Relaxed point defects in Ca4HfN4 (P-1)

Each is one defect in a periodic cell, named by the atoms that it adds and removes. Nearby atoms may have rearranged, and its site needn't be the most stable one. Unless it was free, the lattice is the bulk crystal's, which may come from another functional.

One N vacancy (Ca32Hf8N31, net moment 1 μB), relaxed in r2SCAN:
71
Lattice="1.6164 -11.3448 0.0003 5.2863 5.3734 8.7314 -3.6711 -17.3171 8.7325" pbc="T T T"
Ca 0.916 -9.885 1.68
Hf 0.736 -1.665 2.061
N 1.621 -11.545 3.337
N -0.315 -8.553 3.299
N 1.904 -2.871 3.298
Ca -0.217 -4.4 3.516
Ca 2.022 1.268 3.527
Ca -0.437 -12.967 3.674
Ca 1.805 -7.301 3.727
Ca 0.607 -10.055 5.038
Ca 2.833 -4.336 5.012
Ca 0.39 -18.598 5.205
Ca 2.605 -12.899 5.227
N -1.49 -11.443 5.35
N 0.483 -14.481 5.394
N 2.748 -8.767 5.438
N 0.801 -5.757 5.386
N 3.036 -0.098 5.377
Hf -0.556 -21.329 6.667
Hf 1.675 -15.634 6.661
Hf 3.926 -9.977 6.662
Ca -0.75 -13.121 6.906
N -2.736 -14.488 6.99
N -0.488 -8.815 7.005
Ca 1.507 -7.412 7.029
N 1.754 -3.136 6.999
Ca 3.766 -1.77 7.022
N 3.994 2.53 6.986
N -1.473 -22.11 8.326
N 0.747 -16.395 8.316
N 3.052 -10.71 8.344
N 5.247 -5.105 8.313
Ca 0.769 -10.167 8.645
Ca -1.543 -15.928 8.651
Ca 2.954 -4.581 8.655
Ca 5.157 1.081 8.666
Ca -1.947 -24.376 8.786
Ca 0.297 -18.689 8.788
Ca 2.641 -12.994 8.787
Ca 4.749 -7.387 8.794
N 2.449 -6.847 9.138
N 4.715 -1.21 9.133
N -1.992 -18.208 9.152
Ca -0.535 -21.486 10.408
N 1.475 -20.127 10.444
Ca 1.732 -15.847 10.398
N 3.735 -14.473 10.448
N -0.715 -25.79 10.461
Ca 3.925 -10.202 10.451
N 5.956 -8.798 10.453
Hf 1.534 -7.615 10.795
Hf 3.804 -1.975 10.798
Hf -0.686 -13.312 10.851
N 0.42 -14.517 12.038
N 2.707 -8.81 12.032
N 0.187 -23.231 12.075
N 2.408 -17.501 12.074
N 4.698 -11.867 12.09
Ca 0.62 -10.375 12.226
Ca 2.826 -4.688 12.257
Ca 0.372 -18.933 12.444
Ca 2.612 -13.225 12.412
Ca 1.412 -15.985 13.749
Ca 3.643 -10.335 13.729
Ca 3.413 -18.889 13.925
Ca 1.201 -24.553 13.977
N 1.604 -11.743 14.121
N 1.313 -20.428 14.154
N 3.561 -14.746 14.171
Hf 2.486 -21.629 15.392
Ca 2.317 -13.409 15.782
